Relaxed surfaces of TeCu (P3m1)

Miller indices refer to the conventional cell with roughly a = 4.1 Å, c = 23.4 Å. A slab's termination, or an adsorbate's site, needn't be the most stable one. Unless it was free, the lattice is the bulk crystal's, which may come from another functional.

A (0001) slab (7 Cu and 7 Te atoms), relaxed in RPBE with the first 9 atoms held:
14
Lattice="4.1221 0 0 -2.061 3.5698 0 0 0 34.5993" pbc="T T F"
Te 2.061 1.19 10.849
Cu 2.061 1.19 13.402
Te 0 0 14.184
Te 0 0 17.005
Cu 0 2.38 17.783
Te 0 2.38 20.341
Cu 2.061 1.19 21.411
Cu 0 2.38 22.957
Te 2.061 1.19 24.028
Te 0 2.38 7.074
Cu 2.061 1.19 8.164
Cu 0 2.38 9.663
Cu 2.061 1.19 26.689
Te 0 0 27.632

A (0001) slab with CO added as an adsorbate (1 C, 21 Cu, 1 O and 21 Te atoms), relaxed in RPBE with the first 36 atoms held:
44
Lattice="0 7.1396 0 -6.1831 3.5698 0 0 0 34.5993" pbc="T T F"
Te -4.122 2.38 5.824
Te 0 2.38 5.824
Te -2.061 5.95 5.824
Cu -2.061 1.19 6.914
Cu -4.122 4.76 6.914
Cu 0 4.76 6.914
Cu -4.122 2.38 8.413
Cu 0 2.38 8.413
Cu -2.061 5.95 8.413
Te -2.061 1.19 9.599
Te -4.122 4.76 9.599
Te 0 4.76 9.599
Cu -2.061 1.19 12.152
Cu -4.122 4.76 12.152
Cu 0 4.76 12.152
Te 0 0 12.934
Te -2.061 3.57 12.934
Te -4.122 7.14 12.934
Te 0 0 15.755
Te -2.061 3.57 15.755
Te -4.122 7.14 15.755
Cu -4.122 2.38 16.533
Cu 0 2.38 16.533
Cu -2.061 5.95 16.533
Te -4.122 2.38 19.091
Te 0 2.38 19.091
Te -2.061 5.95 19.091
Cu -2.061 1.19 20.161
Cu -4.122 4.76 20.161
Cu 0 4.76 20.161
Cu -4.122 2.38 21.707
Cu 0 2.38 21.707
Cu -2.061 5.95 21.707
Te -2.061 1.19 22.778
Te -4.122 4.76 22.778
Te 0 4.76 22.778
Cu -0.169 4.918 25.476
Cu -2.289 8.423 25.483
Te -2.452 3.815 25.687
Te -0.175 0.172 26.337
Te -4.345 7.244 26.402
Cu -4.226 4.826 27.334
C -3.825 4.562 29.137
O -3.563 4.39 30.241

A (0001) slab with CO added as an adsorbate (1 C, 21 Cu, 1 O and 21 Te atoms), relaxed in RPBE with the first 36 atoms held:
44
Lattice="0 7.1396 0 -6.1831 3.5698 0 0 0 34.5993" pbc="T T F"
Te -4.122 2.38 5.824
Te 0 2.38 5.824
Te -2.061 5.95 5.824
Cu -2.061 1.19 6.914
Cu -4.122 4.76 6.914
Cu 0 4.76 6.914
Cu -4.122 2.38 8.413
Cu 0 2.38 8.413
Cu -2.061 5.95 8.413
Te -2.061 1.19 9.599
Te -4.122 4.76 9.599
Te 0 4.76 9.599
Cu -2.061 1.19 12.152
Cu -4.122 4.76 12.152
Cu 0 4.76 12.152
Te 0 0 12.934
Te -2.061 3.57 12.934
Te -4.122 7.14 12.934
Te 0 0 15.755
Te -2.061 3.57 15.755
Te -4.122 7.14 15.755
Cu -4.122 2.38 16.533
Cu 0 2.38 16.533
Cu -2.061 5.95 16.533
Te -4.122 2.38 19.091
Te 0 2.38 19.091
Te -2.061 5.95 19.091
Cu -2.061 1.19 20.161
Cu -4.122 4.76 20.161
Cu 0 4.76 20.161
Cu -4.122 2.38 21.707
Cu 0 2.38 21.707
Cu -2.061 5.95 21.707
Te -2.061 1.19 22.778
Te -4.122 4.76 22.778
Te 0 4.76 22.778
Cu -4.109 4.766 25.435
Cu 0 4.751 25.436
Cu -2.073 8.336 25.435
Te 0 0.003 26.355
Te -2.059 3.57 26.403
Te -4.124 7.139 26.403
C -0.04 7.14 30.958
O -6.115 4.643 31.328

A (0001) slab (21 Cu and 21 Te atoms), relaxed in RPBE with the first 36 atoms held:
42
Lattice="0 7.1396 0 -6.1831 3.5698 0 0 0 34.5993" pbc="T T F"
Te -4.122 2.38 5.824
Te 0 2.38 5.824
Te -2.061 5.95 5.824
Cu -2.061 1.19 6.914
Cu -4.122 4.76 6.914
Cu 0 4.76 6.914
Cu -4.122 2.38 8.413
Cu 0 2.38 8.413
Cu -2.061 5.95 8.413
Te -2.061 1.19 9.599
Te -4.122 4.76 9.599
Te 0 4.76 9.599
Cu -2.061 1.19 12.152
Cu -4.122 4.76 12.152
Cu 0 4.76 12.152
Te 0 0 12.934
Te -2.061 3.57 12.934
Te -4.122 7.14 12.934
Te 0 0 15.755
Te -2.061 3.57 15.755
Te -4.122 7.14 15.755
Cu -4.122 2.38 16.533
Cu 0 2.38 16.533
Cu -2.061 5.95 16.533
Te -4.122 2.38 19.091
Te 0 2.38 19.091
Te -2.061 5.95 19.091
Cu -2.061 1.19 20.161
Cu -4.122 4.76 20.161
Cu 0 4.76 20.161
Cu -4.122 2.38 21.707
Cu 0 2.38 21.707
Cu -2.061 5.95 21.707
Te -2.061 1.19 22.778
Te -4.122 4.76 22.778
Te 0 4.76 22.778
Cu -4.152 4.777 25.435
Cu -6.152 8.347 25.435
Cu -2.061 8.293 25.435
Te -2.061 3.57 26.286
Te 0 0 26.431
Te -4.122 7.139 26.432

A (0001) slab with CO2H added as an adsorbate (1 C, 21 Cu, 1 H, 2 O and 21 Te atoms), relaxed in RPBE with the first 36 atoms held:
46
Lattice="0 7.1396 0 -6.1831 3.5698 0 0 0 34.5993" pbc="T T F"
Te -4.122 2.38 5.824
Te 0 2.38 5.824
Te -2.061 5.95 5.824
Cu -2.061 1.19 6.914
Cu -4.122 4.76 6.914
Cu 0 4.76 6.914
Cu -4.122 2.38 8.413
Cu 0 2.38 8.413
Cu -2.061 5.95 8.413
Te -2.061 1.19 9.599
Te -4.122 4.76 9.599
Te 0 4.76 9.599
Cu -2.061 1.19 12.152
Cu -4.122 4.76 12.152
Cu 0 4.76 12.152
Te 0 0 12.934
Te -2.061 3.57 12.934
Te -4.122 7.14 12.934
Te 0 0 15.755
Te -2.061 3.57 15.755
Te -4.122 7.14 15.755
Cu -4.122 2.38 16.533
Cu 0 2.38 16.533
Cu -2.061 5.95 16.533
Te -4.122 2.38 19.091
Te 0 2.38 19.091
Te -2.061 5.95 19.091
Cu -2.061 1.19 20.161
Cu -4.122 4.76 20.161
Cu 0 4.76 20.161
Cu -4.122 2.38 21.707
Cu 0 2.38 21.707
Cu -2.061 5.95 21.707
Te -2.061 1.19 22.778
Te -4.122 4.76 22.778
Te 0 4.76 22.778
Cu -0.018 4.622 25.445
Cu -4.009 4.835 25.438
Cu -2.185 8.378 25.439
Te -6.178 3.572 26.089
Te -2.076 3.555 26.497
Te -4.135 7.144 26.499
H -4.356 3.939 28.328
C -0.046 7.069 28.385
O -5.062 3.759 28.988
O -1.066 6.803 28.952
